Relaxed crystal structures

GdYN2 (R-3m), relaxed in r2SCAN:
{"group": "R-3m", "cell": {"a": 3.489, "c": 17.107}, "sites": [["Gd", "3a", 0, 0, 0], ["Y", "3b", 0, 0, 0.5], ["N", "6c", 0, 0, 0.2489]]}

GdYO2Te (I4mm), relaxed in r2SCAN:
{"group": "I4mm", "cell": {"a": 3.943, "c": 12.542}, "sites": [["Gd", "2a", 0, 0, 0.347], ["Y", "2a", 0, 0, 0.6715], ["Te", "2a", 0, 0, 0.0088], ["O", "4b", 0, 0.5, 0.2566]]}

GdYO2Se (P3m1), relaxed in r2SCAN:
{"group": "P3m1", "cell": {"a": 3.862, "c": 6.84}, "sites": [["Gd", "1b", "1/3", "2/3", 0.293], ["Y", "1c", "2/3", "1/3", 0.7119], ["O", "1b", "1/3", "2/3", 0.6303], ["O", "1c", "2/3", "1/3", 0.38], ["Se", "1a", 0, 0, 0]]}

Rb2GdYS4 (R-3m), relaxed in r2SCAN:
{"group": "R-3m", "cell": {"a": 4.09, "c": 45.937}, "sites": [["Gd", "3a", 0, 0, 0], ["Y", "3b", 0, 0, 0.5], ["Rb", "6c", 0, 0, 0.2497], ["S", "6c", 0, 0, 0.1348], ["S", "6c", 0, 0, 0.3659]]}

Na2GdYSe4 (R-3m), relaxed in r2SCAN:
{"group": "R-3m", "cell": {"a": 4.153, "c": 41.56}, "sites": [["Gd", "3a", 0, 0, 0], ["Y", "3b", 0, 0, 0.5], ["Na", "6c", 0, 0, 0.2497], ["Se", "6c", 0, 0, 0.1283], ["Se", "6c", 0, 0, 0.3724]]}

Gd2Y2O4TeCl2 (I4/mmm), relaxed in r2SCAN:
{"group": "I4/mmm", "cell": {"a": 3.935, "c": 25.845}, "sites": [["Te", "2a", 0, 0, 0], ["Gd", "4e", 0, 0, 0.4213], ["Y", "4e", 0, 0, 0.1649], ["Cl", "4e", 0, 0, 0.2825], ["O", "8g", 0, 0.5, 0.1225]]}

Gd2Y2O4TeF2 (I4/mmm), relaxed in HSE06:
{"group": "I4/mmm", "cell": {"a": 3.889, "c": 23.611}, "sites": [["Te", "2a", 0, 0, 0], ["Gd", "4e", 0, 0, 0.4134], ["Y", "4e", 0, 0, 0.183], ["F", "4d", 0, 0.5, 0.25], ["O", "8g", 0, 0.5, 0.1357]]}

Gd2Y2HO4TeF (I-4m2), relaxed in HSE06:
{"group": "I-4m2", "cell": {"a": 3.894, "c": 23.503}, "sites": [["Te", "2a", 0, 0, 0], ["Gd", "4e", 0, 0, 0.413], ["Y", "4e", 0, 0, 0.1834], ["F", "2c", 0, 0.5, 0.25], ["H", "2d", 0, 0.5, 0.75], ["O", "4f", 0, 0.5, 0.1355], ["O", "4f", 0, 0.5, 0.8632]]}

Gd2Y2O4TeF2 (I4/mmm), relaxed in r2SCAN:
{"group": "I4/mmm", "cell": {"a": 3.891, "c": 23.575}, "sites": [["Te", "2a", 0, 0, 0], ["Gd", "4e", 0, 0, 0.4137], ["Y", "4e", 0, 0, 0.1834], ["F", "4d", 0, 0.5, 0.25], ["O", "8g", 0, 0.5, 0.1356]]}

LaGd4Y3O8Te2F4 (P4mm), relaxed in HSE06:
{"group": "P4mm", "cell": {"a": 3.919, "c": 23.811}, "sites": [["Te", "1a", 0, 0, 0], ["Gd", "1b", 0.5, 0.5, 0.0857], ["O", "2c", 0.5, 0, 0.1339], ["Y", "1a", 0, 0, 0.1803], ["F", "2c", 0.5, 0, 0.2469], ["Y", "1b", 0.5, 0.5, 0.3132], ["O", "2c", 0.5, 0, 0.3598], ["Gd", "1a", 0, 0, 0.4078], ["Te", "1b", 0.5, 0.5, 0.4937], ["Gd", "1a", 0, 0, 0.5794], ["O", "2c", 0.5, 0, 0.6276], ["Y", "1b", 0.5, 0.5, 0.674], ["F", "2c", 0.5, 0, 0.7406], ["La", "1a", 0, 0, 0.8118], ["O", "2c", 0.5, 0, 0.8659], ["Gd", "1b", 0.5, 0.5, 0.9142]]}

LaGd4Y3O8Te2F4 (P4mm), relaxed in r2SCAN:
{"group": "P4mm", "cell": {"a": 3.921, "c": 23.785}, "sites": [["Te", "1a", 0, 0, 0], ["Gd", "1b", 0.5, 0.5, 0.0855], ["O", "2c", 0.5, 0, 0.1339], ["Y", "1a", 0, 0, 0.1808], ["F", "2c", 0.5, 0, 0.2468], ["Y", "1b", 0.5, 0.5, 0.3127], ["O", "2c", 0.5, 0, 0.3597], ["Gd", "1a", 0, 0, 0.408], ["Te", "1b", 0.5, 0.5, 0.4936], ["Gd", "1a", 0, 0, 0.579], ["O", "2c", 0.5, 0, 0.6273], ["Y", "1b", 0.5, 0.5, 0.6742], ["F", "2c", 0.5, 0, 0.7403], ["La", "1a", 0, 0, 0.8115], ["O", "2c", 0.5, 0, 0.8661], ["Gd", "1b", 0.5, 0.5, 0.9146]]}

LaGd4Y3O8Te2F4 (Amm2), relaxed in r2SCAN:
{"group": "Amm2", "cell": {"a": 5.543, "b": 5.543, "c": 23.798}, "sites": [["Te", "2a", 0, 0, -0.0004], ["Te", "2b", 0.5, 0, 0.5], ["La", "2b", 0.5, 0, 0.0852], ["Gd", "2a", 0, 0, 0.5907], ["O", "8f", 0.2469, 0.253, 0.1392], ["Y", "2a", 0, 0, 0.1863], ["Y", "2b", 0.5, 0, 0.6862], ["F", "8f", 0.253, 0.2471, 0.2522], ["Gd", "2a", 0, 0, 0.8181], ["Y", "2b", 0.5, 0, 0.3189], ["O", "8f", 0.2511, 0.2485, 0.3665], ["Gd", "2a", 0, 0, 0.4152], ["Gd", "2b", 0.5, 0, 0.9145]]}

Gd2Y2O4TeF2 (P21/c), relaxed in r2SCAN:
{"group": "P2_1/c", "cell": {"a": 12.423, "b": 5.54, "c": 5.593, "beta": 107.2}, "sites": [["Te", "2d", 0.5, 0, 0.5], ["Gd", "4e", 0.3286, 0.9919, 0.8875], ["Y", "4e", 0.1415, 0.0161, 0.2619], ["F", "4e", 0.0184, 0.2935, 0.3801], ["O", "4e", 0.2247, 0.7499, 0.5663], ["O", "4e", 0.2403, 0.2485, 0.5819]]}

Gd2Y2O4TeF2 (R-3m), relaxed in r2SCAN:
{"group": "R-3m", "cell": {"a": 3.879, "c": 40.65}, "sites": [["Te", "3a", 0, 0, 0], ["Gd", "6c", 0, 0, 0.3884], ["Y", "6c", 0, 0, 0.2085], ["O", "6c", 0, 0, 0.264], ["O", "6c", 0, 0, 0.4452], ["F", "6c", 0, 0, 0.1499]]}
